Relaxed structures: F-43m GaP(110) on Pnma GdAlO3(001)

2 cells of GaP(110) on 1 of GdAlO3(001), with [001] along [100]; the film is strained by −2.9% and −3.7% in the plane and +2.0% along its normal. The learned potential PET-MAD placed the film on the substrate, for up to three pairs of terminations. DFT then relaxed up to 6 Å on each side of the interface, with the rest of the substrate held and the rest of the film rigid, and the same atoms of each slab alone.

The interface (14 Al, 20 Ga, 14 Gd, 42 O and 20 P atoms), relaxed in r2SCAN+rVV10:
110
Lattice="5.2782 0 0 0 7.4027 0 0 0 50.4" pbc="T T F"
O 1.695 0.127 6.718
O 1.694 3.576 6.716
O 5.275 5.552 7.26
Gd 2.411 5.554 7.517
Gd 2.723 1.854 7.551
Al 0.14 3.751 7.687
Al 0.14 7.353 7.687
O 5.061 1.851 7.763
O 3.755 3.978 8.646
O 3.757 7.125 8.649
O 1.065 3.982 9.234
O 1.066 7.119 9.233
O 2.49 1.85 9.765
Gd 4.994 5.552 10.126
Al 2.64 0.002 10.193
Al 2.64 3.698 10.194
Gd 0.226 1.851 10.262
O 2.766 5.551 10.618
O 4.163 0.331 11.284
O 4.163 3.369 11.283
O 1.548 0.32 11.727
O 1.548 3.381 11.727
O 0.082 5.552 12.391
Gd 2.854 1.851 12.739
Al 0 0 12.788
Al 0 3.701 12.788
Gd 2.424 5.552 12.838
O 5.196 1.851 13.185
O 3.769 4.001 13.906
O 3.769 7.103 13.906
O 1.13 4.001 14.277
O 1.13 7.103 14.277
O 2.557 1.851 14.999
Gd 5.063 5.552 15.346
Al 2.639 0 15.396
Gd 0.215 1.851 15.445
Al 2.639 3.701 15.396
O 2.721 5.552 15.792
O 4.148 0.3 16.514
O 4.148 3.401 16.514
O 1.509 0.3 16.885
O 1.509 3.401 16.885
O 0.082 5.552 17.606
Al 0 0 18.003
Gd 2.854 1.851 17.953
Al 0 3.701 18.003
Gd 2.424 5.552 18.052
O 5.196 1.851 18.4
O 3.746 3.991 19.07
O 3.746 7.112 19.07
O 1.133 3.957 19.521
O 1.133 7.147 19.521
O 2.563 1.851 20.283
Gd 5.048 5.552 20.497
Al 2.666 3.712 20.624
Al 2.666 7.392 20.624
Gd 0.249 1.851 20.668
O 2.705 5.552 20.96
O 4.252 0.147 21.568
O 4.252 3.555 21.568
O 1.693 0.215 22.305
O 1.693 3.486 22.305
O 0.145 5.552 22.828
Al 0.007 0.012 23.034
Al 0.007 3.689 23.034
O 5.202 1.851 23.177
Gd 2.725 5.552 23.288
Gd 2.901 1.851 23.482
O 3.95 3.83 24.309
O 3.95 7.273 24.309
P 1.11 1.849 25.809
P 1.144 5.551 25.772
Ga 4.995 3.732 25.981
Ga 4.995 7.37 25.981
Ga 2.257 1.849 27.831
Ga 2.277 5.551 27.815
P 3.649 0.001 27.864
P 3.649 3.697 27.864
P 1.024 1.849 29.814
Ga 4.934 3.702 29.817
P 1.028 5.55 29.799
Ga 4.934 7.399 29.817
Ga 2.292 1.849 31.771
P 3.657 3.7 31.771
Ga 2.292 5.55 31.771
P 3.657 7.401 31.771
P 1.018 1.849 33.731
Ga 4.931 3.699 33.731
P 1.018 5.55 33.731
Ga 4.931 7.401 33.731
Ga 2.292 1.849 35.69
P 3.657 3.7 35.69
Ga 2.292 5.55 35.69
P 3.657 7.401 35.69
P 1.018 1.849 37.65
Ga 4.931 3.699 37.65
P 1.018 5.55 37.65
Ga 4.931 7.401 37.65
Ga 2.312 1.848 39.577
P 3.684 3.699 39.627
Ga 2.312 5.549 39.577
P 3.684 7.4 39.627
P 1.024 1.846 41.531
P 1.024 5.547 41.531
Ga 4.928 3.696 41.649
Ga 4.928 7.398 41.649
Ga 2.681 1.843 43.131
Ga 2.681 5.545 43.131
P 3.845 3.693 43.763
P 3.845 7.395 43.763

The strained slab of F-43m GaP(110) alone (20 Ga and 20 P atoms), relaxed in r2SCAN+rVV10:
40
Lattice="5.2782 0 0 0 7.4027 0 0 0 32" pbc="T T F"
P 1.168 1.842 6.927
P 1.168 5.544 6.927
Ga 0.005 3.693 7.571
Ga 0.005 7.395 7.571
Ga 2.241 1.843 9.044
Ga 2.241 5.544 9.044
P 3.621 3.693 9.163
P 3.621 7.395 9.163
P 1.008 1.842 11.071
Ga 4.909 3.693 11.123
P 1.008 5.544 11.071
Ga 4.91 7.394 11.123
Ga 2.256 1.841 13.058
P 3.621 3.692 13.058
Ga 2.256 5.542 13.058
P 3.621 7.393 13.058
P 0.982 1.841 15.018
Ga 4.895 3.692 15.018
P 0.982 5.543 15.018
Ga 4.895 7.393 15.018
Ga 2.256 1.841 16.977
P 3.621 3.692 16.977
Ga 2.256 5.542 16.977
P 3.621 7.393 16.977
P 0.982 1.841 18.936
Ga 4.895 3.692 18.936
P 0.982 5.543 18.936
Ga 4.895 7.393 18.936
Ga 2.275 1.84 20.863
P 3.648 3.691 20.914
Ga 2.275 5.541 20.863
P 3.648 7.392 20.914
P 0.988 1.838 22.818
P 0.988 5.539 22.818
Ga 4.891 3.689 22.936
Ga 4.891 7.39 22.936
Ga 2.645 1.835 24.418
Ga 2.645 5.537 24.418
P 3.808 3.686 25.05
P 3.808 7.387 25.05

The interface (14 Al, 20 Ga, 14 Gd, 42 O and 20 P atoms), relaxed in r2SCAN+rVV10:
110
Lattice="5.2782 0 0 0 7.4027 0 0 0 50.4" pbc="T T F"
O 3.378 0.113 6.622
O 1.691 3.63 6.693
O 0.135 5.649 7.211
Gd 2.456 5.678 7.53
Gd 2.731 1.985 7.59
Al 0.186 3.82 7.683
Al 4.938 7.352 7.652
O 5.171 1.842 7.816
O 3.771 4.01 8.57
O 3.861 6.978 9.006
O 1.198 7.168 8.997
O 1.074 3.962 9.263
O 2.558 1.867 9.818
Gd 5.085 5.562 10.212
Gd 0.225 1.841 10.261
Al 2.645 3.71 10.253
Al 2.641 7.399 10.261
O 2.719 5.529 10.703
O 4.194 3.397 11.3
O 4.126 0.362 11.412
O 1.488 0.312 11.704
O 1.554 3.372 11.781
O 0.082 5.552 12.449
Al 0 0 12.846
Gd 2.854 1.851 12.796
Al 0 3.701 12.846
Gd 2.424 5.552 12.896
O 5.196 1.851 13.243
O 3.769 4.001 13.964
O 3.769 7.103 13.964
O 1.13 4.001 14.335
O 1.13 7.103 14.335
O 2.557 1.851 15.056
Gd 5.063 5.552 15.404
Al 2.639 0 15.453
Gd 0.215 1.851 15.503
Al 2.639 3.701 15.453
O 2.721 5.552 15.85
O 4.148 0.3 16.571
O 4.148 3.401 16.571
O 1.509 0.3 16.942
O 1.509 3.401 16.942
O 0.082 5.552 17.663
Gd 2.854 1.851 18.011
Al 0 0 18.06
Al 0 3.701 18.06
Gd 2.424 5.552 18.11
O 5.196 1.851 18.457
O 3.75 3.989 19.134
O 3.751 7.115 19.134
O 1.126 3.964 19.568
O 1.126 7.14 19.568
O 2.564 1.851 20.339
Gd 5.068 5.552 20.585
Al 2.656 3.712 20.653
Al 2.656 7.392 20.653
Gd 0.247 1.851 20.753
O 2.709 5.552 20.973
O 4.209 0.168 21.67
O 4.208 3.534 21.67
O 1.619 0.216 22.282
O 1.619 3.485 22.282
O 0.179 5.552 22.92
Al 5.261 0.014 23.164
Al 5.261 3.688 23.164
Gd 2.921 1.851 23.332
O 5.219 1.851 23.305
Gd 2.653 5.552 23.253
O 3.847 3.858 24.298
O 3.847 7.246 24.298
P 1.808 1.851 25.92
P 1.669 5.552 25.931
Ga 3.134 3.755 26.103
Ga 3.134 7.349 26.103
Ga 0.619 1.851 27.916
P 4.53 3.703 27.959
Ga 0.605 5.552 27.981
P 4.53 7.402 27.959
Ga 3.252 0.011 29.914
P 1.87 1.851 29.901
Ga 3.252 3.691 29.914
P 1.897 5.552 29.919
P 4.526 0.001 31.872
Ga 0.613 1.851 31.872
P 4.526 3.702 31.872
Ga 0.613 5.552 31.872
Ga 3.252 0 33.832
P 1.887 1.851 33.832
Ga 3.252 3.701 33.832
P 1.887 5.553 33.832
P 4.526 0.001 35.791
Ga 0.613 1.851 35.791
P 4.526 3.702 35.791
Ga 0.613 5.552 35.791
Ga 3.252 0 37.751
P 1.887 1.851 37.751
Ga 3.252 3.701 37.751
P 1.887 5.553 37.751
P 4.499 -0.001 39.728
Ga 0.593 1.85 39.678
P 4.499 3.701 39.728
Ga 0.593 5.551 39.678
P 1.881 1.848 41.632
P 1.881 5.549 41.632
Ga 3.255 3.699 41.75
Ga 3.255 7.4 41.75
Ga 0.224 1.845 43.232
Ga 0.224 5.547 43.232
P 4.338 3.696 43.864
P 4.338 7.397 43.864
